Relaxed structures: CuAl3As2Se2

In CuAl3As2Se2, one As atom in 8 was replaced by P, S or Sb. All runs used one cell of 32 atoms, in which the atoms and the lattice relaxed.

P substituting for As in CuAl3As2Se2 (P-4m2), 1 in 8, relaxed in r2SCAN (VASP):
32
Lattice="0 7.9258 0 -7.9246 0 0 3.9623 3.9629 11.2455" pbc="T T T"
Cu -3.962 0.009 0.019
Cu -3.962 3.954 0.019
Se -5.953 3.95 1.389
Se -1.972 3.95 1.389
Se -5.953 7.938 1.389
Se -1.972 7.938 1.389
Al -5.985 1.981 2.816
Al -1.94 1.981 2.816
Al -5.947 5.944 2.777
Al -1.978 5.944 2.777
As -3.962 1.981 4.192
P 0 1.981 4.192
As -3.962 5.944 4.193
As 0 5.944 4.196
Al 0 3.919 5.584
Al -3.962 3.959 5.624
Al -3.962 7.929 5.624
Al 0 7.97 5.584
As -1.97 3.952 7.039
As 1.97 3.952 7.039
As -1.97 7.937 7.039
As 1.97 7.937 7.039
Al -1.967 5.944 8.447
Al 1.967 5.944 8.447
Al -1.978 9.907 8.474
Al 1.978 9.907 8.474
Se -3.962 5.944 9.841
Se 0 5.944 9.87
Se -3.962 9.907 9.876
Se 0 9.907 9.89
Cu -3.962 3.976 11.241
Cu -3.962 7.913 11.241

P substituting for As in CuAl3As2Se2 (P-4m2), 1 in 8, relaxed in PBEsol (VASP):
32
Lattice="0 7.9248 0 -7.9242 0 0 3.9621 3.9624 11.1927" pbc="T T T"
Cu -3.962 0.008 0.023
Cu -3.962 3.954 0.023
Se -5.954 3.949 1.347
Se -1.97 3.949 1.347
Se -5.954 7.938 1.347
Se -1.97 7.938 1.347
Al -5.947 5.944 2.746
Al -1.977 5.944 2.746
Al -5.986 1.981 2.786
Al -1.938 1.981 2.786
As -3.962 1.981 4.162
P 0 1.981 4.162
As -3.962 5.944 4.164
As 0 5.944 4.169
Al 0 3.916 5.555
Al -3.962 3.958 5.599
Al -3.962 7.929 5.599
Al 0 7.972 5.555
As -1.968 3.951 7.015
As 1.968 3.951 7.015
As -1.968 7.936 7.015
As 1.968 7.936 7.015
Al -1.965 5.944 8.425
Al 1.965 5.944 8.425
Al -1.977 9.906 8.453
Al 1.977 9.906 8.453
Se -3.962 5.944 9.828
Se 0 5.944 9.862
Se -3.962 9.906 9.864
Se 0 9.906 9.883
Cu -3.962 3.974 11.184
Cu -3.962 7.914 11.184

S substituting for As in CuAl3As2Se2 (P-4m2), 1 in 8, spin-polarized, relaxed in r2SCAN (VASP):
32
Lattice="0 7.9541 0 -7.9429 0 0 3.9714 3.9771 11.1748" pbc="T T T"
Cu -3.971 0.018 0.035
Cu -3.971 3.959 0.035
Se -5.984 3.958 1.386
Se -1.958 3.958 1.386
Se -5.984 7.973 1.386
Se -1.958 7.973 1.386
Al -5.947 1.989 2.779
Al -1.996 1.989 2.779
Al -5.95 5.966 2.757
Al -1.993 5.966 2.757
As -3.971 1.989 4.195
S 0 1.989 4.17
As -3.971 5.966 4.171
As 0 5.966 4.151
Al -3.971 3.985 5.598
Al 0 3.991 5.568
Al -3.971 7.946 5.598
Al 0 7.94 5.568
As -1.969 3.955 6.988
As 1.969 3.955 6.988
As -1.969 7.976 6.988
As 1.969 7.976 6.988
Al -1.955 5.966 8.381
Al 1.955 5.966 8.381
Al -1.973 9.943 8.431
Al 1.973 9.943 8.431
Se -3.971 5.966 9.752
Se 0 5.966 9.813
Se -3.971 9.943 9.814
Se 0 9.943 9.856
Cu -3.971 4.002 11.139
Cu -3.971 7.929 11.139

S substituting for As in CuAl3As2Se2 (P-4m2), 1 in 8, spin-polarized, relaxed in PBEsol (VASP):
32
Lattice="0 7.9546 0 -7.9443 0 0 3.9721 3.9773 11.1217" pbc="T T T"
Cu -3.972 0.022 0.045
Cu -3.972 3.956 0.045
Se -5.988 3.958 1.342
Se -1.957 3.958 1.342
Se -5.988 7.974 1.342
Se -1.957 7.974 1.342
Al -5.951 1.989 2.749
Al -1.993 1.989 2.749
Al -5.949 5.966 2.723
Al -1.995 5.966 2.723
S 0 1.989 4.141
As -3.972 5.966 4.143
As 0 5.966 4.118
As -3.972 1.989 4.169
Al 0 3.987 5.536
Al 0 7.945 5.536
Al -3.972 3.986 5.573
Al -3.972 7.946 5.573
As -1.967 3.953 6.964
As 1.967 3.953 6.964
As -1.967 7.978 6.964
As 1.967 7.978 6.964
Al -1.951 5.966 8.357
Al 1.951 5.966 8.357
Al -1.971 9.943 8.415
Al 1.971 9.943 8.415
Se -3.972 5.966 9.734
Se 0 5.966 9.804
Se -3.972 9.943 9.802
Se 0 9.943 9.855
Cu -3.972 4.002 11.082
Cu -3.972 7.93 11.082

Sb substituting for As in CuAl3As2Se2 (P-4m2), 1 in 8, relaxed in r2SCAN (VASP):
32
Lattice="0 7.9999 0 -8.0022 0 0 4.0011 3.9999 11.3011" pbc="T T T"
Cu 0 4.024 0.014
Cu 0 7.976 0.014
Se -5.977 4.03 1.35
Se -2.025 4.03 1.35
Se -5.977 7.97 1.35
Se -2.025 7.97 1.35
Al -5.907 2 2.701
Al -2.095 2 2.701
Al -5.994 6 2.793
Al -2.009 6 2.793
As -4.001 2 4.214
Sb 0 2 4.22
As -4.001 6 4.213
As 0 6 4.209
Al -4.001 4.008 5.646
Al -4.001 7.992 5.646
Al 0 4.103 5.744
Al 0 7.897 5.744
As -2.028 4.025 7.119
As 2.028 4.025 7.119
As -2.028 7.975 7.119
As 2.028 7.975 7.119
Al -2.009 10 8.495
Al 2.009 10 8.495
Al -2.033 6 8.558
Al 2.033 6 8.558
Se 0 6 9.916
Se -4.001 10 9.909
Se 0 10 9.87
Se -4.001 6 9.986
Cu 0 8.021 11.251
Cu 0 11.979 11.251

Sb substituting for As in CuAl3As2Se2 (P-4m2), 1 in 8, relaxed in PBEsol (VASP):
32
Lattice="0 7.9975 0 -8.0002 0 0 4.0001 3.9987 11.2484" pbc="T T T"
Cu 0 4.024 0.019
Cu 0 7.973 0.019
Se -5.976 4.029 1.307
Se -2.024 4.029 1.307
Se -5.976 7.968 1.307
Se -2.024 7.968 1.307
Al -5.908 1.999 2.67
Al -2.093 1.999 2.67
Al -5.992 5.998 2.762
Al -2.008 5.998 2.762
As -4 1.999 4.185
Sb 0 1.999 4.194
As -4 5.998 4.183
As 0 5.998 4.177
Al -4 4.006 5.618
Al -4 7.99 5.618
Al 0 4.103 5.719
Al 0 7.893 5.719
As -2.029 4.024 7.094
As 2.029 4.024 7.094
As -2.029 7.972 7.094
As 2.029 7.972 7.094
Al -2.036 5.998 8.536
Al 2.036 5.998 8.536
Al -2.008 9.997 8.472
Al 2.008 9.997 8.472
Se 0 5.998 9.902
Se -4 9.997 9.9
Se 0 9.997 9.859
Se -4 5.998 9.98
Cu 0 3.982 11.199
Cu 0 8.014 11.199
